Relaxed crystal structures

Ni2Al3Si (P-4m2), relaxed in r2SCAN:
{"group": "P-4m2", "cell": {"a": 3.926, "c": 5.569}, "sites": [["Ni", "2g", 0, 0.5, 0.2391], ["Si", "1a", 0, 0, 0], ["Al", "1b", 0.5, 0.5, 0], ["Al", "1c", 0.5, 0.5, 0.5], ["Al", "1d", 0, 0, 0.5]]}

NiPtAl2Si2 (P-4m2), relaxed in r2SCAN:
{"group": "P-4m2", "cell": {"a": 3.936, "c": 5.794}, "sites": [["Ni", "1a", 0, 0, 0], ["Pt", "1c", 0.5, 0.5, 0.5], ["Al", "2g", 0, 0.5, 0.2316], ["Si", "2g", 0, 0.5, 0.7729]]}

NiAlSi (P4/nmm), relaxed in r2SCAN:
{"group": "P4/nmm", "origin": 2, "cell": {"a": 3.891, "c": 5.47}, "sites": [["Ni", "2c", 0.25, 0.25, 0.2287], ["Si", "2a", 0.75, 0.25, 0], ["Al", "2b", 0.75, 0.25, 0.5]]}

NiAlSi (Ima2), relaxed in r2SCAN:
{"group": "Ima2", "cell": {"a": 4.775, "b": 5.713, "c": 5.646}, "sites": [["Ni", "4a", 0, 0, 0], ["Al", "4b", 0.25, 0.1526, 0.6483], ["Si", "4b", 0.25, 0.8253, 0.3292]]}

NiAlSi (Cmce), relaxed in r2SCAN:
{"group": "Cmce", "cell": {"a": 10.684, "b": 5.531, "c": 5.527}, "sites": [["Ni", "8d", 0.13, 0, 0], ["Si", "8e", 0.25, 0.2506, 0.25], ["Al", "8f", 0, 0.2892, 0.211]]}
